Relaxed surfaces of FeP2 (Pnnm)

Miller indices refer to the conventional cell with roughly a = 5.0 Å, b = 5.6 Å, c = 2.7 Å. A slab's termination, or an adsorbate's site, needn't be the most stable one. Unless it was free, the lattice is the bulk crystal's, which may come from another functional.

A (101) slab (10 Fe and 20 P atoms), relaxed in r2SCAN:
30
Lattice="5.6331 0 0 0 5.6276 0 0 0 24.4749" pbc="T T F"
P 3.596 2.036 7.199
P 4.854 4.85 7.199
Fe 5.572 1.24 7.539
Fe 2.877 4.054 7.539
P 2.064 0.493 7.755
P 0.753 3.307 7.755
P 4.89 0.539 9.468
P 3.559 3.353 9.468
Fe 0.012 2.631 9.856
Fe 2.805 5.445 9.856
P 2.077 1.878 10.263
P 0.74 4.691 10.263
P 4.903 1.868 11.83
P 3.547 4.682 11.83
Fe 2.817 1.124 12.237
Fe 0 3.938 12.237
P 0.731 0.38 12.645
P 2.086 3.194 12.645
P 3.556 0.371 14.212
P 4.893 3.184 14.212
Fe 2.828 2.431 14.619
Fe 5.621 5.245 14.619
P 0.743 1.709 15.007
P 2.074 4.523 15.007
P 3.569 1.755 16.72
P 4.88 4.569 16.72
Fe 0.061 1.008 16.936
Fe 2.756 3.822 16.936
P 2.037 0.212 17.276
P 0.779 3.026 17.276

A (010) slab (6 Fe and 12 P atoms), relaxed in r2SCAN:
18
Lattice="2.7179 0 0 0 4.9278 0 0 0 29.6959" pbc="T T F"
P 0 0.855 7.012
Fe 1.359 2.416 7.924
P 0 4.105 8.509
P 1.359 1.62 9.898
Fe 0 0.008 10.626
P 1.359 3.321 11.358
P 0 0.842 12.706
Fe 1.359 2.462 13.438
P 0 4.082 14.178
P 1.359 1.618 15.518
Fe 0 4.926 16.257
P 1.359 3.306 16.99
P 0 0.857 18.338
Fe 1.359 2.472 19.07
P 0 4.084 19.798
P 1.359 1.641 21.187
Fe 0 4.88 21.772
P 1.359 3.319 22.684

A (110) slab (8 Fe and 16 P atoms), relaxed in r2SCAN:
24
Lattice="2.7179 0 0 0 7.4843 0 0 0 28.675" pbc="T T F"
P 0 5.509 7.57
P 1.359 1.601 8.088
Fe 0 3.263 8.79
Fe 1.359 6.917 8.756
P 1.359 4.815 9.589
P 0 7.469 10.451
P 0 2.215 10.762
P 1.359 4.869 11.819
Fe 1.359 2.744 12.471
Fe 0 6.486 12.49
P 1.359 0.625 13.216
P 0 3.254 14.177
P 0 5.484 14.498
P 1.359 0.629 15.459
Fe 0 2.252 16.185
Fe 1.359 5.995 16.204
P 1.359 3.869 16.856
P 0 6.523 17.913
P 0 1.269 18.224
P 1.359 3.923 19.086
Fe 1.359 1.822 19.919
Fe 0 5.475 19.885
P 1.359 7.138 20.587
P 0 3.229 21.104

A (001) slab (20 Fe and 40 P atoms), relaxed in r2SCAN:
60
Lattice="5.6331 0 0 0 9.8555 0 0 0 27.7294" pbc="T T F"
P 2.058 4.114 7.108
Fe 0 4.928 7.12
P 3.575 5.742 7.108
P 4.892 3.322 8.359
P 0.741 6.534 8.359
Fe 2.759 2.577 8.495
Fe 2.874 7.279 8.495
P 0.815 1.681 8.589
P 4.818 8.175 8.589
Fe 0 0 9.724
P 3.537 0.855 9.657
P 2.096 9.001 9.657
P 2.072 4.101 9.836
Fe 0 4.928 9.817
P 3.561 5.755 9.836
P 0.763 1.622 11.158
Fe 2.832 2.453 11.161
P 4.906 3.302 11.155
P 0.727 6.554 11.155
Fe 2.801 7.403 11.161
P 4.87 8.234 11.158
Fe 0 0 12.474
P 3.551 0.84 12.482
P 2.086 4.08 12.517
Fe 0 4.928 12.522
P 3.547 5.775 12.517
P 2.082 9.015 12.482
P 0.74 1.62 13.873
Fe 2.817 2.464 13.865
P 4.893 3.308 13.856
P 0.74 6.548 13.856
Fe 2.817 7.392 13.865
P 4.893 8.236 13.873
Fe 0 0 15.207
P 3.547 0.847 15.213
P 2.082 4.088 15.247
P 3.551 5.768 15.247
P 2.086 9.008 15.213
Fe 0 4.928 15.255
P 0.727 1.626 16.575
Fe 2.801 2.475 16.568
P 4.87 3.306 16.571
P 0.763 6.549 16.571
Fe 2.832 7.381 16.568
P 4.906 8.229 16.575
Fe 0 0 17.913
P 3.561 0.827 17.893
P 2.072 9.029 17.893
Fe 0 4.928 18.005
P 2.096 4.073 18.072
P 3.537 5.783 18.072
P 4.818 3.247 19.14
P 0.815 6.609 19.14
Fe 2.874 2.351 19.234
Fe 2.759 7.505 19.234
P 0.741 1.606 19.37
P 4.892 8.25 19.37
Fe 0 0 20.609
P 3.575 0.814 20.622
P 2.058 9.041 20.622
